Relaxed surfaces of HfTi5N5 (C2/m)

Miller indices refer to the conventional cell with roughly a = 9.6 Å, b = 4.3 Å, c = 6.1 Å, beta = 108.6°. A slab's termination, or an adsorbate's site, needn't be the most stable one. Unless it was free, the lattice is the bulk crystal's, which may come from another functional.

A (010) slab (4 Hf, 20 N and 20 Ti atoms), relaxed in RPBE:
44
Lattice="6.1158 0 0 -3.0258 9.1899 0 0 0 21.5282" pbc="T T F"
N 4.578 1.605 7.426
N 1.545 4.595 7.418
N -1.488 7.585 7.426
N 1.561 1.55 7.467
N 1.529 7.64 7.467
Hf 0 0 7.553
Ti 0.109 3.014 7.624
Ti 2.981 6.176 7.624
Ti 3.058 0 7.658
Ti 3.021 2.933 7.657
Ti 0.069 6.257 7.657
N 0 0 9.633
Ti 1.523 1.577 9.69
Ti 4.614 1.623 9.704
N -0.012 3.043 9.678
N 3.107 3.057 9.699
Ti -1.513 4.595 9.671
Hf 1.545 4.595 9.705
N -0.017 6.133 9.699
N 3.102 6.147 9.678
Ti -1.524 7.567 9.704
Ti 1.567 7.613 9.69
Hf 0 0 11.823
N 4.553 1.538 11.829
Ti 0.022 3.018 11.838
Ti 3.047 2.972 11.824
Ti 0.043 6.218 11.824
Ti 3.069 6.172 11.838
N -1.463 7.652 11.829
Ti 3.058 0 11.857
N 1.557 1.552 11.85
N 1.545 4.595 11.895
N 1.533 7.638 11.85
Ti 1.436 1.581 13.905
Ti 4.64 1.662 13.871
Ti -1.513 4.595 13.871
Ti -1.55 7.528 13.871
Ti 1.654 7.609 13.905
Hf 1.545 4.595 13.975
N 0 0 14.11
N -0.016 3.045 14.062
N 3.082 2.99 14.102
N 3.106 6.145 14.062
N 0.008 6.2 14.102

A (010) slab with H added as an adsorbate (1 H, 4 Hf, 20 N and 20 Ti atoms), relaxed in RPBE with the first 22 atoms held:
45
Lattice="6.1158 0 0 -3.0258 9.1899 0 0 0 21.5282" pbc="T T F"
N 1.561 1.55 6.217
N 4.578 1.605 6.176
N 1.545 4.595 6.168
N -1.488 7.585 6.176
N 1.529 7.64 6.217
Hf 0 0 6.303
Ti 3.058 0 6.408
Ti 3.021 2.933 6.407
Ti 0.109 3.014 6.374
Ti 2.981 6.176 6.374
Ti 0.069 6.257 6.407
N 0 0 8.383
Ti 1.523 1.577 8.44
N -0.012 3.043 8.428
N 3.107 3.057 8.449
Ti -1.513 4.595 8.421
N -0.017 6.133 8.449
N 3.102 6.147 8.428
Ti 1.567 7.613 8.44
Ti 4.614 1.623 8.454
Hf 1.545 4.595 8.455
Ti -1.524 7.567 8.454
Hf 0 0 10.567
Ti 3.058 0 10.584
N 4.555 1.541 10.579
N 1.558 1.555 10.598
Ti 0.02 3.019 10.585
Ti 3.046 2.977 10.572
N 1.545 4.595 10.647
Ti 0.043 6.213 10.572
Ti 3.07 6.171 10.585
N -1.465 7.649 10.579
N 1.532 7.635 10.598
H 3.058 0 12.64
Ti 4.647 1.651 12.62
Ti -1.513 4.595 12.614
Ti -1.557 7.539 12.62
Ti 1.444 1.575 12.653
Hf 1.545 4.595 12.723
Ti 1.646 7.614 12.653
N -0.016 3.048 12.806
N 3.084 2.998 12.846
N 3.106 6.142 12.806
N 0.006 6.192 12.846
N 0 0 12.857

A (010) slab with OH added as an adsorbate (1 H, 4 Hf, 20 N, 1 O and 20 Ti atoms), relaxed in RPBE with the first 22 atoms held:
46
Lattice="6.1158 0 0 -3.0258 9.1899 0 0 0 21.5282" pbc="T T F"
N 1.561 1.55 6.217
N 4.578 1.605 6.176
N 1.545 4.595 6.168
N -1.488 7.585 6.176
N 1.529 7.64 6.217
Hf 0 0 6.303
Ti 3.058 0 6.408
Ti 3.021 2.933 6.407
Ti 0.109 3.014 6.374
Ti 2.981 6.176 6.374
Ti 0.069 6.257 6.407
N 0 0 8.383
Ti 1.523 1.577 8.44
N -0.012 3.043 8.428
N 3.107 3.057 8.449
Ti -1.513 4.595 8.421
N -0.017 6.133 8.449
N 3.102 6.147 8.428
Ti 1.567 7.613 8.44
Ti 4.614 1.623 8.454
Hf 1.545 4.595 8.455
Ti -1.524 7.567 8.454
Hf 0.009 0.018 10.582
Ti 3.034 0.025 10.642
N 1.56 1.549 10.632
N 4.557 1.544 10.581
Ti 0.046 3.007 10.581
Ti 3.033 2.96 10.572
N 1.548 4.595 10.642
Ti 0.037 6.222 10.566
Ti 3.067 6.172 10.575
N 1.534 7.647 10.594
N -1.468 7.659 10.575
Ti 4.644 1.69 12.611
Ti -1.507 4.613 12.597
Ti -1.551 7.515 12.609
Ti 1.648 7.603 12.631
Hf 1.552 4.589 12.719
N -0.014 3.049 12.797
N 3.115 3.038 12.798
N 3.106 6.143 12.792
N 3.024 9.173 12.847
Ti 1.444 1.555 12.924
N 0.006 6.204 12.854
O 1.859 1.255 14.757
H 1.284 0.673 15.277

A (010) slab with OH added as an adsorbate (1 H, 4 Hf, 20 N, 1 O and 20 Ti atoms), relaxed in RPBE with the first 22 atoms held:
46
Lattice="6.1158 0 0 -3.0258 9.1899 0 0 0 21.5282" pbc="T T F"
N 1.561 1.55 6.217
N 4.578 1.605 6.176
N 1.545 4.595 6.168
N -1.488 7.585 6.176
N 1.529 7.64 6.217
Hf 0 0 6.303
Ti 3.058 0 6.408
Ti 3.021 2.933 6.407
Ti 0.109 3.014 6.374
Ti 2.981 6.176 6.374
Ti 0.069 6.257 6.407
N 0 0 8.383
Ti 1.523 1.577 8.44
N -0.012 3.043 8.428
N 3.107 3.057 8.449
Ti -1.513 4.595 8.421
N -0.017 6.133 8.449
N 3.102 6.147 8.428
Ti 1.567 7.613 8.44
Ti 4.614 1.623 8.454
Hf 1.545 4.595 8.455
Ti -1.524 7.567 8.454
Ti 3.086 0 10.596
N 1.556 1.549 10.596
N 4.557 1.54 10.603
Ti 0.004 3.016 10.587
Ti 3.059 2.973 10.582
N 1.532 4.594 10.648
Ti 0.052 6.224 10.573
Ti 3.049 6.17 10.581
N -1.467 7.648 10.57
N 1.529 7.639 10.621
Hf 3.086 9.187 10.578
Ti 1.444 1.605 12.629
Ti 4.584 4.539 12.61
Ti -1.568 7.492 12.59
Ti 4.598 1.559 12.706
Hf 1.528 4.614 12.723
Ti 1.6 7.706 12.737
N -0.04 3.019 12.801
N 3.074 6.161 12.797
N -2.844 9.175 12.815
N 3.065 2.992 12.863
N -0.016 6.186 12.853
O 3.889 0.029 14.115
H 4.454 0.043 14.912

A (010) slab with N added as an adsorbate (4 Hf, 21 N and 20 Ti atoms), relaxed in RPBE with the first 22 atoms held:
45
Lattice="6.1158 0 0 -3.0258 9.1899 0 0 0 21.5282" pbc="T T F"
N 1.561 1.55 6.216
N 4.578 1.605 6.176
N 1.545 4.595 6.168
N -1.488 7.585 6.176
N 1.529 7.64 6.216
Hf 0 0 6.303
Ti 3.058 0 6.408
Ti 3.021 2.933 6.407
Ti 0.109 3.014 6.374
Ti 2.981 6.176 6.374
Ti 0.069 6.257 6.407
N 0 0 8.383
Ti 1.523 1.577 8.44
N -0.012 3.043 8.428
N 3.107 3.057 8.449
Ti -1.513 4.595 8.421
N -0.017 6.133 8.449
N 3.102 6.147 8.428
Ti 1.567 7.613 8.44
Ti 4.614 1.623 8.454
Hf 1.545 4.595 8.455
Ti -1.524 7.567 8.454
Hf 0 0 10.556
N 1.562 1.546 10.599
N 4.558 1.537 10.575
Ti 0.019 3.019 10.594
Ti 3.049 2.99 10.564
Ti 0.041 6.199 10.564
Ti 3.071 6.17 10.594
N 1.529 7.644 10.6
N -1.467 7.653 10.575
Ti 3.058 0 10.673
N 1.545 4.595 10.656
Ti 1.545 1.49 12.638
Ti 4.585 1.594 12.604
Ti -1.512 4.595 12.603
Ti -1.494 7.595 12.604
Ti 1.545 7.699 12.638
Hf 1.545 4.594 12.73
N 0 -0.001 12.819
N 3.058 -0.001 12.784
N -0.021 3.044 12.812
N 3.096 3.03 12.819
N 3.112 6.145 12.812
N -0.005 6.159 12.819

A (010) slab with O added as an adsorbate (4 Hf, 20 N, 1 O and 20 Ti atoms), relaxed in RPBE with the first 22 atoms held:
45
Lattice="6.1158 0 0 -3.0258 9.1899 0 0 0 21.5282" pbc="T T F"
N 1.561 1.55 6.216
N 4.578 1.605 6.176
N 1.545 4.595 6.168
N -1.488 7.585 6.176
N 1.529 7.64 6.216
Hf 0 0 6.303
Ti 3.058 0 6.408
Ti 3.021 2.933 6.407
Ti 0.109 3.014 6.374
Ti 2.981 6.176 6.374
Ti 0.069 6.257 6.407
N 0 0 8.383
Ti 1.523 1.577 8.44
N -0.012 3.043 8.428
N 3.107 3.057 8.449
Ti -1.513 4.595 8.421
N -0.017 6.133 8.449
N 3.102 6.147 8.428
Ti 1.567 7.613 8.44
Ti 4.614 1.623 8.454
Hf 1.545 4.595 8.455
Ti -1.524 7.567 8.454
Hf 0 0 10.558
N 4.554 1.536 10.567
N 1.563 1.55 10.591
Ti 0.02 3.017 10.587
Ti 3.049 2.99 10.567
Ti 0.041 6.2 10.567
Ti 3.07 6.173 10.587
N 1.528 7.64 10.591
N -1.463 7.653 10.567
Ti 3.058 0 10.67
N 1.545 4.595 10.65
Ti 1.472 1.554 12.625
Ti 4.626 1.651 12.59
Ti -1.513 4.595 12.614
Ti -1.536 7.539 12.589
Ti 1.619 7.636 12.625
Hf 1.545 4.595 12.726
N 0.001 0 12.833
O 3.058 0 12.792
N -0.015 3.043 12.823
N 3.088 3.013 12.834
N 3.105 6.147 12.823
N 0.002 6.177 12.834

A (010) slab (4 Hf, 20 N and 20 Ti atoms), relaxed in r2SCAN:
44
Lattice="6.0427 0 0 -2.987 9.0904 0 0 0 21.4706" pbc="T T F"
N 4.526 1.588 7.439
N 1.528 4.545 7.433
N -1.47 7.503 7.439
Hf 0 0 7.549
N 1.54 1.538 7.477
N 1.516 7.552 7.477
Ti 0.098 2.986 7.622
Ti 2.958 6.104 7.622
Ti 3.021 0 7.666
Ti 2.986 2.913 7.652
Ti 0.07 6.177 7.652
N 0 0 9.612
Ti 1.514 1.554 9.671
Ti 4.555 1.595 9.683
N -0.01 3.006 9.658
N 3.07 3.025 9.679
Ti -1.494 4.545 9.658
Hf 1.528 4.545 9.688
N -0.015 6.065 9.679
N 3.066 6.084 9.658
Ti -1.499 7.495 9.683
Ti 1.542 7.536 9.671
Hf 0 0 11.782
Ti 3.021 0 11.812
N 1.538 1.539 11.812
N 4.5 1.52 11.792
Ti 0.014 2.991 11.8
Ti 3.016 2.95 11.787
Ti 0.04 6.14 11.787
Ti 3.042 6.1 11.8
N -1.445 7.57 11.792
N 1.518 7.551 11.812
N 1.528 4.545 11.859
Ti 1.43 1.559 13.849
Ti 4.584 1.632 13.819
Ti -1.494 4.545 13.805
Ti -1.529 7.458 13.819
Ti 1.626 7.531 13.849
Hf 1.528 4.545 13.921
N 0 0 14.037
N -0.012 3.007 13.994
N 3.045 2.958 14.032
N 0.011 6.133 14.032
N 3.068 6.083 13.994

A (010) slab with F added as an adsorbate (1 F, 4 Hf, 20 N and 20 Ti atoms), relaxed in r2SCAN with the first 22 atoms held:
45
Lattice="6.0427 0 0 -2.987 9.0904 0 0 0 21.4706" pbc="T T F"
N 1.54 1.538 6.227
N 4.526 1.588 6.189
N 1.528 4.545 6.183
N -1.47 7.503 6.189
N 1.516 7.552 6.227
Hf 0 0 6.3
Ti 3.021 0 6.416
Ti 2.986 2.913 6.402
Ti 0.098 2.986 6.372
Ti 2.958 6.104 6.372
Ti 0.07 6.177 6.402
N 0 0 8.362
Ti 1.514 1.554 8.421
Ti 4.555 1.595 8.433
N -0.01 3.006 8.408
N 3.07 3.025 8.429
Ti -1.494 4.545 8.408
Hf 1.528 4.545 8.438
N -0.015 6.065 8.429
N 3.066 6.084 8.408
Ti -1.499 7.495 8.433
Ti 1.542 7.536 8.421
Hf 0 0 10.527
N 4.504 1.534 10.546
Ti 0.037 3.015 10.549
Ti 2.996 2.971 10.547
Ti 0.06 6.119 10.547
Ti 3.018 6.076 10.549
N -1.449 7.557 10.546
Ti 3.021 0 10.565
N 1.535 1.543 10.559
N 1.528 4.545 10.625
N 1.52 7.548 10.559
Ti -1.493 4.545 12.534
Ti 1.43 1.562 12.586
Ti 4.583 1.634 12.558
Ti -1.527 7.456 12.558
Ti 1.626 7.528 12.586
N 3.05 2.945 12.741
N -0.015 3.003 12.7
N 0.004 6.145 12.74
N 3.071 6.087 12.7
N 0 0 12.777
Hf 1.528 4.545 12.974
F 1.528 4.546 14.91

A (010) slab with F added as an adsorbate (1 F, 4 Hf, 20 N and 20 Ti atoms), relaxed in r2SCAN with the first 22 atoms held:
45
Lattice="6.0427 0 0 -2.987 9.0904 0 0 0 21.4706" pbc="T T F"
N 1.54 1.538 6.227
N 4.526 1.588 6.189
N 1.528 4.545 6.183
N -1.47 7.503 6.189
N 1.516 7.552 6.227
Hf 0 0 6.3
Ti 3.021 0 6.416
Ti 2.986 2.913 6.402
Ti 0.098 2.986 6.372
Ti 2.958 6.104 6.372
Ti 0.07 6.177 6.402
N 0 0 8.362
Ti 1.514 1.554 8.421
Ti 4.555 1.595 8.433
N -0.01 3.006 8.408
N 3.07 3.025 8.429
Ti -1.494 4.545 8.408
Hf 1.528 4.545 8.438
N -0.015 6.065 8.429
N 3.066 6.084 8.408
Ti -1.499 7.495 8.433
Ti 1.542 7.536 8.421
Hf 0.008 0.015 10.534
N 4.505 1.525 10.542
Ti 3.007 2.94 10.532
Ti 0.039 2.982 10.543
Ti 0.034 6.142 10.531
Ti 3.042 6.097 10.536
N -1.449 7.577 10.541
Ti 2.999 0.021 10.607
N 1.539 1.537 10.596
N 1.532 4.546 10.605
N 1.519 7.56 10.557
Ti -1.484 4.566 12.533
Ti 4.595 1.657 12.556
Ti -1.53 7.448 12.56
Ti 1.624 7.523 12.573
N -0.001 3.005 12.732
N 3.077 3.003 12.727
Hf 1.537 4.539 12.666
N 3.07 6.082 12.721
Ti 1.447 1.534 12.828
N 0.012 6.137 12.787
N 2.991 9.075 12.755
F 1.858 1.149 14.566
